Relaxed crystal structures

Pt5CdAs (P4/mmm), relaxed in r2SCAN+rVV10:
{"group": "P4/mmm", "cell": {"a": 3.965, "c": 7.195}, "sites": [["Pt", "1a", 0, 0, 0], ["Pt", "4i", 0, 0.5, 0.2862], ["Cd", "1c", 0.5, 0.5, 0], ["As", "1b", 0, 0, 0.5]]}

CdSb8As (R3m), relaxed in r2SCAN+rVV10:
{"group": "R3m", "cell": {"a": 4.245, "c": 55.127}, "sites": [["Cd", "3a", 0, 0, 0], ["As", "3a", 0, 0, 0.6856], ["Sb", "3a", 0, 0, 0.387], ["Sb", "3a", 0, 0, 0.0834], ["Sb", "3a", 0, 0, 0.79], ["Sb", "3a", 0, 0, 0.4856], ["Sb", "3a", 0, 0, 0.1938], ["Sb", "3a", 0, 0, 0.8891], ["Sb", "3a", 0, 0, 0.5968], ["Sb", "3a", 0, 0, 0.2927]]}

CdSb8As (P3m1), no spin, relaxed in r2SCAN+rVV10:
{"group": "P3m1", "cell": {"a": 4.264, "c": 18.868}, "sites": [["Cd", "1a", 0, 0, 0], ["As", "1c", "2/3", "1/3", 0.0515], ["Sb", "1b", "1/3", "2/3", 0.1542], ["Sb", "1a", 0, 0, 0.2397], ["Sb", "1c", "2/3", "1/3", 0.3566], ["Sb", "1b", "1/3", "2/3", 0.4403], ["Sb", "1a", 0, 0, 0.5608], ["Sb", "1c", "2/3", "1/3", 0.6433], ["Sb", "1b", "1/3", "2/3", 0.7652], ["Sb", "1a", 0, 0, 0.8462]]}

CdSb7As (Cm), no spin, relaxed in r2SCAN+rVV10:
{"group": "Cm", "cell": {"a": 8.048, "b": 4.263, "c": 15.279, "beta": 92.47}, "sites": [["Cd", "2a", 0.98, 0, 0.015], ["As", "2a", 0.2669, 0, 0.1052], ["Sb", "2a", 0.6806, 0, 0.2074], ["Sb", "2a", 0.9694, 0, 0.3271], ["Sb", "2a", 0.3499, 0, 0.4376], ["Sb", "2a", 0.6362, 0, 0.5607], ["Sb", "2a", 0.0152, 0, 0.6707], ["Sb", "2a", 0.3035, 0, 0.7922], ["Sb", "2a", 0.6938, 0, 0.9038]]}

CdSb7As (Cm), relaxed in r2SCAN+rVV10:
{"group": "Cm", "cell": {"a": 8.048, "b": 4.263, "c": 15.279, "beta": 92.47}, "sites": [["Cd", "2a", 0.98, 0, 0.015], ["As", "2a", 0.2669, 0, 0.1052], ["Sb", "2a", 0.6806, 0, 0.2074], ["Sb", "2a", 0.9694, 0, 0.3271], ["Sb", "2a", 0.3499, 0, 0.4376], ["Sb", "2a", 0.6362, 0, 0.5607], ["Sb", "2a", 0.0152, 0, 0.6707], ["Sb", "2a", 0.3035, 0, 0.7922], ["Sb", "2a", 0.6938, 0, 0.9038]]}

CdSb8As (Cm), no spin, relaxed in r2SCAN+rVV10:
{"group": "Cm", "cell": {"a": 14.651, "b": 4.217, "c": 10.42, "beta": 117.43}, "sites": [["Cd", "2a", 0, 0, 0.986], ["Sb", "2a", 0.6403, 0, 0.9362], ["Sb", "2a", 0.2187, 0, 0.8123], ["As", "2a", 0.8352, 0, 0.7222], ["Sb", "2a", 0.3999, 0, 0.6128], ["Sb", "2a", 0.037, 0, 0.5383], ["Sb", "2a", 0.6175, 0, 0.4219], ["Sb", "2a", 0.2341, 0, 0.3216], ["Sb", "2a", 0.8239, 0, 0.2108], ["Sb", "2a", 0.4481, 0, 0.1367]]}

CdSb7As (Cm), no spin, relaxed in r2SCAN+rVV10:
{"group": "Cm", "cell": {"a": 13.076, "b": 4.199, "c": 9.282, "beta": 91.94}, "sites": [["Cd", "2a", 0, 0, 0], ["Sb", "2a", 0.5513, 0, 0.7652], ["Sb", "2a", 0.0992, 0, 0.5602], ["Sb", "2a", 0.6542, 0, 0.3002], ["As", "2a", 0.193, 0, 0.119], ["Sb", "2a", 0.7866, 0, 0.8949], ["Sb", "2a", 0.3268, 0, 0.6889], ["Sb", "2a", 0.8824, 0, 0.4318], ["Sb", "2a", 0.4291, 0, 0.2277]]}

CdSb8As (R-3m), relaxed in r2SCAN+rVV10:
{"group": "R-3m", "cell": {"a": 4.251, "c": 52.773}, "sites": [["Cd", "3a", 0, 0, 0], ["As", "3b", 0, 0, 0.5], ["Sb", "6c", 0, 0, 0.2996], ["Sb", "6c", 0, 0, 0.4001], ["Sb", "6c", 0, 0, 0.1027], ["Sb", "6c", 0, 0, 0.1972]]}

CdSb7As (P3m1), relaxed in r2SCAN+rVV10:
{"group": "P3m1", "cell": {"a": 4.283, "c": 16.131}, "sites": [["Cd", "1a", 0, 0, 0], ["As", "1c", "2/3", "1/3", 0.1006], ["Sb", "1b", "1/3", "2/3", 0.184], ["Sb", "1a", 0, 0, 0.3156], ["Sb", "1c", "2/3", "1/3", 0.4124], ["Sb", "1b", "1/3", "2/3", 0.5489], ["Sb", "1a", 0, 0, 0.6458], ["Sb", "1c", "2/3", "1/3", 0.7823], ["Sb", "1b", "1/3", "2/3", 0.8809]]}

CdSb8As (Cm), no spin, relaxed in r2SCAN+rVV10:
{"group": "Cm", "cell": {"a": 7.929, "b": 4.229, "c": 17.603, "beta": 99.22}, "sites": [["Cd", "2a", 0.976, 0, 0.995], ["Sb", "2a", 0.7269, 0, 0.0953], ["Sb", "2a", 0.391, 0, 0.1939], ["Sb", "2a", 0.1425, 0, 0.2999], ["Sb", "2a", 0.8087, 0, 0.3993], ["Sb", "2a", 0.5656, 0, 0.5057], ["Sb", "2a", 0.234, 0, 0.606], ["Sb", "2a", 0.9916, 0, 0.7108], ["Sb", "2a", 0.6589, 0, 0.8128], ["As", "2a", 0.4189, 0, 0.8999]]}

CdSb7As (P3m1), relaxed in PBEsol:
{"group": "P3m1", "cell": {"a": 4.278, "c": 15.736}, "sites": [["Cd", "1a", 0, 0, 0], ["As", "1c", "2/3", "1/3", 0.098], ["Sb", "1b", "1/3", "2/3", 0.1846], ["Sb", "1a", 0, 0, 0.3136], ["Sb", "1c", "2/3", "1/3", 0.4147], ["Sb", "1b", "1/3", "2/3", 0.5467], ["Sb", "1a", 0, 0, 0.6479], ["Sb", "1c", "2/3", "1/3", 0.7799], ["Sb", "1b", "1/3", "2/3", 0.8826]]}

Cd6As (P4/mmm), relaxed in r2SCAN+rVV10:
{"group": "P4/mmm", "cell": {"a": 4.387, "c": 8.079}, "sites": [["Cd", "1a", 0, 0, 0], ["Cd", "4i", 0, 0.5, 0.2667], ["Cd", "1c", 0.5, 0.5, 0], ["As", "1b", 0, 0, 0.5]]}

RbCdIn7 (P4/mmm), relaxed in r2SCAN+rVV10:
{"group": "P4/mmm", "cell": {"a": 4.878, "c": 10.657}, "sites": [["Rb", "1b", 0, 0, 0.5], ["Cd", "1a", 0, 0, 0], ["In", "1c", 0.5, 0.5, 0], ["In", "4i", 0, 0.5, 0.1953], ["In", "2h", 0.5, 0.5, 0.3621]]}

RbCdIn6 (P4/mmm), relaxed in r2SCAN+rVV10:
{"group": "P4/mmm", "cell": {"a": 5.091, "c": 8.986}, "sites": [["Rb", "1b", 0, 0, 0.5], ["Cd", "1a", 0, 0, 0], ["In", "4i", 0, 0.5, 0.1719], ["In", "2h", 0.5, 0.5, 0.3412]]}
